Relaxed structures: amorphous Fe67Ta19B14

A learned potential made each cell by melting and quenching, and DFT then relaxed it at 0 K.

A cell of the glass, with its volume free (B14Fe65Ta18), relaxed in r2SCAN:
97
Lattice="10.5216 0 0 0 10.5216 0 0 0 10.5216" pbc="T T T"
B 0.48 4.089 0.136
Ta 7.288 7.477 0.449
Ta 10.247 6.254 0.725
Fe 5.274 5.648 0.81
Fe 5.787 9.722 0.937
Fe 1.719 2.594 0.953
Ta 7.432 1.635 1.077
Ta 4.443 1.321 1.242
Ta 0.807 9.044 1.251
Fe 8.597 9.926 1.254
Fe 3.765 3.98 1.385
Fe 3.452 9.243 1.408
Fe 9.819 3.207 1.538
Ta 7.677 4.686 1.541
B 5.14 7.753 1.639
B 9.259 8.084 1.863
Ta 2.911 6.743 2.019
Fe 1.339 4.762 2.11
Fe 2.074 0.598 2.269
Fe 5.758 3.495 2.525
Ta 10.052 0.963 2.551
Fe 5.931 6.333 2.991
Fe 8.377 6.678 2.982
Ta 6.957 8.87 3.001
Fe 1.429 2.76 3.34
Fe 9.598 4.719 3.337
Fe 3.708 2.34 3.405
Ta 0.401 7.043 3.428
Fe 6.042 1.268 3.485
Fe 8.09 2.583 3.554
Fe 4.524 8.218 3.65
Fe 2.005 9.083 3.641
Fe 9.626 9.301 3.592
Fe 4.002 10.461 3.646
Fe 4.081 4.946 3.885
B 8.003 0.307 4.028
B 10.078 2.818 4.065
Ta 7.174 4.801 4.62
B 7.242 7.121 4.629
Fe 1.674 0.796 4.677
Fe 1.099 4.715 4.663
Fe 6.01 10.055 4.958
Fe 5.472 3.07 5.104
Fe 9.668 1.004 5.225
Fe 9.235 6.54 5.283
B 0.764 2.535 5.424
Fe 2.967 3.248 5.394
Ta 2.836 7.277 5.367
Fe 9.313 3.767 5.706
Fe 5.55 7.646 5.743
B 4.286 9.303 5.701
Fe 4.242 1.135 5.768
Ta 0.315 9.003 5.842
Ta 8.054 9.028 5.758
Ta 7.331 1.595 6.033
B 2.504 5.108 6.187
Fe 0.718 6.304 6.41
Fe 2.531 9.979 6.396
B 2.202 1.84 6.541
Ta 4.8 5.132 6.546
Fe 7.301 6.428 6.687
Fe 0.848 3.881 6.957
Fe 0.537 0.969 7.156
B 1.739 7.995 7.422
Fe 7.061 3.884 7.517
Fe 9.095 5.282 7.577
Ta 5.804 10.17 7.577
Fe 9.402 2.539 7.748
Fe 5.173 2.414 7.788
Fe 2.945 3.665 7.823
Fe 3.793 8.453 7.753
Fe 8.996 10.308 7.81
Fe 10.195 7.594 8.019
Fe 2.707 6.178 8.06
Fe 3.11 0.917 8.151
Fe 5.551 6.901 8.349
Fe 7.67 8.11 8.33
Fe 1.028 9.643 8.664
Fe 7.432 1.744 8.764
Fe 0.442 5.194 8.894
Fe 1.126 2.702 9.151
Fe 4.609 4.793 9.183
B 8.893 6.553 9.333
Fe 7.149 5.409 9.354
B 5.848 8.651 9.409
B 5.709 1.141 9.744
Fe 4.22 9.998 9.672
Fe 3.626 2.568 9.795
Fe 8.892 3.74 9.821
Fe 1.824 7.632 9.771
Fe 7.349 10.083 9.75
Ta 9.875 0.926 10.039
Fe 9.521 8.652 9.981
Fe 4.234 7.54 10.22
Fe 6.026 3.29 10.28
Fe 2.364 5.083 10.301
Fe 2.091 0.474 10.357

A cell of the glass, with its volume free (B14Fe69Ta20), relaxed in r2SCAN:
103
Lattice="10.769 0 0 0 10.769 0 0 0 10.769" pbc="T T T"
Ta 0.59 6.992 0.227
B 7.051 8.251 0.171
Fe 9.092 8.888 0.173
Fe 6.624 1.683 0.344
Fe 2.685 2.642 0.308
Fe 8.338 6.405 0.437
Fe 2.46 9.117 0.409
Ta 0.937 0.563 0.475
Ta 9.056 2.404 0.458
Fe 3.663 6.716 0.549
Fe 5.947 6.386 0.865
Fe 4.999 3.682 1.053
Fe 10.028 4.824 1.12
Ta 4.165 0.709 1.281
Fe 6.492 10.099 1.314
Ta 2.193 4.877 1.363
Fe 7.478 4.133 1.489
Fe 8.653 0.181 1.557
Fe 0.29 9.235 1.693
Fe 0.741 2.974 2.036
Fe 4.375 8.957 2.042
Fe 7.33 8.035 2.135
B 2.182 1.498 2.179
B 4.206 5.457 2.294
Fe 9.774 7.383 2.264
Fe 2.408 7.504 2.429
Fe 10.588 0.835 2.754
Ta 6.396 1.903 2.831
Fe 2.185 10.186 2.823
Fe 9.345 3.124 3.121
Fe 8.162 5.774 3.081
Ta 3.454 3.265 3.197
Fe 5.84 4.559 3.221
Ta 0.259 5.614 3.284
Fe 9.018 9.325 3.293
Ta 5.386 7.056 3.588
Ta 6.275 9.921 3.874
Fe 4.054 0.485 3.984
Fe 8.554 0.907 4.178
Fe 1.725 1.484 4.154
Ta 0.823 8.376 4.241
B 7.471 7.925 4.259
Fe 2.892 6.055 4.419
Fe 7.411 3.469 4.489
Fe 1.1 3.706 4.535
Fe 3.673 8.656 4.456
B 10.478 2.046 4.85
Fe 9.402 7.115 4.86
Fe 10.691 10.648 4.946
Fe 4.933 2.445 4.98
Fe 9.6 4.456 5.122
Fe 4.736 4.821 5.332
B 8.883 2.459 5.468
Ta 7.243 5.875 5.578
Fe 2.338 10.376 5.585
Fe 0.878 5.915 5.8
B 4.524 6.855 5.907
Ta 8.429 9.513 5.879
Fe 2.891 3.396 5.97
Fe 6.25 8.156 6.043
B 6.238 3.747 6.086
Ta 6.764 1.32 6.184
Fe 4.769 10.009 6.258
Fe 1.276 1.608 6.428
Ta 2.396 8.015 6.63
Fe 10.423 7.988 6.844
Fe 9.608 5.768 7.024
Fe 3.676 1.214 7.135
Fe 9.487 1.221 7.065
Fe 0.429 10.15 7.2
Ta 8.111 3.652 7.336
B 8.33 7.415 7.265
Ta 3.2 5.469 7.439
Ta 0.395 3.763 7.454
Fe 5.041 3.283 7.608
Fe 5.784 5.631 7.655
B 6.601 9.505 7.684
Fe 4.756 7.964 7.795
B 7.751 0.112 7.889
B 7.894 5.87 8.138
Fe 2.969 9.814 8.2
Fe 0.796 6.502 8.266
Fe 8.897 9.192 8.328
Fe 5.468 0.352 8.531
Fe 2.705 2.972 8.539
Fe 0.941 1.235 8.728
B 9.647 2.5 8.812
Fe 7.489 1.894 8.973
Fe 6.937 7.539 9.036
Fe 9.455 7.104 9.131
Fe 2.79 7.447 9.269
Fe 0.638 9.091 9.347
B 4.959 6.637 9.45
Fe 9.518 0.399 9.474
Fe 9.496 4.693 9.504
Fe 1.729 4.956 9.679
Fe 3.116 0.557 9.786
Fe 4.809 2.334 9.758
Ta 6.695 4.53 9.797
Fe 4.125 4.758 9.803
Fe 7.254 10.162 9.841
Fe 0.473 3.138 10.223
Ta 4.865 8.929 10.199

A cell of the glass, with its volume free (B14Fe65Ta18), relaxed in r2SCAN:
97
Lattice="10.5233 0 0 0 10.5233 0 0 0 10.5233" pbc="T T T"
Fe 3.022 3.84 0.018
Ta 4.594 6.559 0.065
Fe 3.152 0.656 0.559
Fe 9.814 10.215 0.599
B 9.9 1.808 0.683
Ta 5.316 9.876 0.672
Fe 8.54 3.305 0.829
B 0.315 8.361 0.838
Fe 7.361 1.175 0.853
Fe 7.166 5.255 1.025
B 6.391 3.167 1.089
Fe 8.97 7.583 1.435
Fe 2.109 9.256 1.458
Ta 0.661 3.523 1.647
Fe 1.049 0.985 1.685
B 0.279 5.839 1.69
Fe 6.414 7.62 1.671
Fe 2.52 5.342 1.916
Fe 3.097 2.494 2.078
Fe 7.947 9.733 2.215
Fe 5.465 1.463 2.251
Fe 3.95 7.921 2.265
Ta 4.883 4.673 2.383
Fe 9.106 4.921 2.421
Fe 1.172 7.387 2.578
Fe 9.267 1.493 2.779
Fe 3.192 0.254 3.197
Ta 0.082 9.591 3.199
Ta 7.155 3.358 3.338
Fe 7.193 5.973 3.335
B 7.418 8.011 3.504
B 2.32 8.783 3.531
Ta 5.718 9.73 3.52
Fe 0.967 1.904 3.877
Ta 0.633 5.232 3.933
Fe 9.436 7.232 3.905
Fe 2.732 3.869 4.021
Fe 3.126 6.442 3.993
Fe 4.629 2.434 4.101
Fe 5.485 7.18 4.273
B 8.69 5.201 4.437
Fe 8.398 9.442 4.574
Fe 7.222 0.959 4.781
Fe 9.297 3.204 4.824
Fe 3.823 8.789 4.848
B 2.733 1.75 4.858
Fe 1.264 7.719 5.136
Fe 1.885 10.233 5.154
Fe 4.945 4.963 5.303
Fe 7.701 7.018 5.543
Ta 10.003 0.72 5.661
Fe 6.076 2.665 5.807
Fe 0.896 3.33 5.901
Ta 4.419 0.57 6.014
Fe 2.182 5.32 6.046
Fe 10.012 5.87 5.962
Fe 6.348 9.077 5.953
Fe 7.464 4.681 6.076
Fe 3.543 3.194 6.268
Fe 3.747 7.016 6.335
Fe 9.716 8.536 6.365
B 7.975 10.365 6.562
B 2.913 9.026 6.734
B 9.338 4.065 6.804
Fe 1.983 1.392 6.918
Fe 8.058 2.166 6.909
B 4.646 8.867 7.097
Fe 1.155 9.762 7.44
Ta 6.023 6.498 7.579
Fe 10.179 2.361 7.71
Ta 1.184 7.251 7.655
Fe 5.772 3.608 7.813
Fe 8.797 6.468 7.838
Fe 7.719 8.624 7.841
Fe 0.221 4.999 8.099
Ta 3.569 5.175 8.234
Fe 1.858 3.434 8.268
Fe 9.453 10.368 8.251
Ta 6.528 0.661 8.366
Fe 3.895 2.314 8.5
Fe 3.478 7.816 8.552
Ta 3.642 10.347 8.707
Ta 8.078 4.222 8.817
Fe 5.697 8.599 9.117
Fe 9.745 8.127 9.431
Fe 8.772 1.643 9.517
Ta 1.112 1.265 9.606
Fe 1.412 9.208 9.718
Fe 7.414 6.942 9.83
B 6.863 2.616 9.936
Fe 0.01 3.539 9.871
Fe 5.536 4.376 9.966
Fe 7.75 9.395 10.265
Ta 1.628 6.545 10.423
Fe 4.96 2.029 10.515
Fe 9.564 5.646 10.485
B 3.352 8.589 10.461

A cell of the glass, with its volume free (B14Fe69Ta20), relaxed in r2SCAN:
103
Lattice="10.7745 0 0 0 10.7745 0 0 0 10.7745" pbc="T T T"
Fe 2.352 5.169 0.027
Ta 7.906 10.702 0.212
Fe 6.001 1.753 0.348
B 0.192 4.988 0.261
Fe 3.826 6.978 0.336
Ta 8.785 8.026 0.261
Fe 3.889 3.144 0.387
B 2.602 1.563 0.546
B 8.216 2.41 0.454
Fe 10.088 1.43 0.573
Fe 1.188 3.146 0.988
Fe 5.358 5.178 1.195
B 9.883 6.239 1.341
Fe 1.307 0.362 1.479
Fe 4.008 0.359 1.541
Ta 5.797 8.446 1.529
Ta 2.493 8.813 1.537
Fe 7.749 5.877 1.691
Ta 9.539 3.939 1.868
Fe 7.056 3.387 2.023
Fe 0.089 8.016 2.107
Fe 9.884 10.186 2.072
Fe 1.007 5.73 2.16
Fe 8.319 1.432 2.326
Fe 4.95 2.57 2.496
Ta 3.176 4.628 2.489
B 8.969 7.419 2.519
Fe 6.227 0.358 2.7
Fe 2.587 2.087 2.673
Fe 7.889 9.276 2.738
B 2.556 0.039 3.234
Fe 4.469 6.932 3.186
Ta 10.684 1.524 3.319
Fe 5.768 4.726 3.569
B 7.887 4.72 3.578
Fe 9.918 5.896 3.647
Fe 3.897 9.199 3.613
Fe 0.913 3.721 3.835
Fe 0.852 9.853 3.775
Ta 7.192 6.981 3.948
Fe 1.656 7.606 3.943
Fe 4.284 0.75 4.23
Fe 6.741 2.468 4.31
Fe 9.692 8.399 4.349
Fe 8.378 0.298 4.395
Fe 6.047 9.223 4.413
B 4.047 5.3 4.533
Fe 3.803 3.184 4.577
Fe 8.998 3.413 4.691
Fe 1.907 1.398 4.945
Fe 2.086 5.43 4.864
B 5.443 6.052 5.077
Fe 6.243 0.539 5.641
Fe 7.032 4.782 5.666
Ta 2.488 9.863 5.687
Ta 3.639 7.304 5.81
Fe 10.551 2.205 5.956
Ta 9.116 6.326 5.998
Fe 7.933 9.052 6.003
Ta 10.362 10.458 5.967
Fe 0.131 4.694 6.053
Fe 2.104 3.316 6.238
Fe 0.872 7.323 6.383
Fe 6.253 7.241 6.455
Fe 4.919 9.527 6.494
Fe 8.28 1.173 6.775
Ta 4.065 1.65 6.8
Fe 6.431 2.763 6.798
Ta 4.451 4.761 6.811
B 9.778 8.394 6.927
B 1.964 5.269 7.018
Fe 1.622 1.088 7.376
Ta 8.847 3.794 7.615
B 2.585 8.392 7.583
B 6.662 8.988 7.628
Fe 0.824 9.609 7.913
Fe 0.475 3.113 8.037
Fe 6.691 5.056 8.256
Ta 8.029 7.227 8.286
Fe 3.294 10.244 8.325
Fe 8.794 9.723 8.407
Ta 6.082 0.281 8.49
Fe 10.03 1.039 8.492
Ta 4.845 7.748 8.544
Fe 0.309 5.389 8.563
Fe 2.529 6.47 8.554
Ta 2.72 3.567 8.821
Fe 10.579 7.69 8.752
Fe 5.424 2.988 8.948
Fe 7.91 1.956 9.193
Fe 3.847 1.266 9.64
Fe 4.662 5.236 9.598
Fe 2.359 8.499 9.713
Fe 1.255 1.347 9.753
Fe 6.717 8.936 9.773
Fe 9.953 3.332 10.018
Fe 9.134 5.617 10.164
Fe 7.241 4.112 10.427
Fe 6.549 6.6 10.388
Ta 0.136 9.818 10.39
Fe 4.568 9.711 10.453
B 2.591 10.56 10.589
Fe 0.743 6.992 10.751
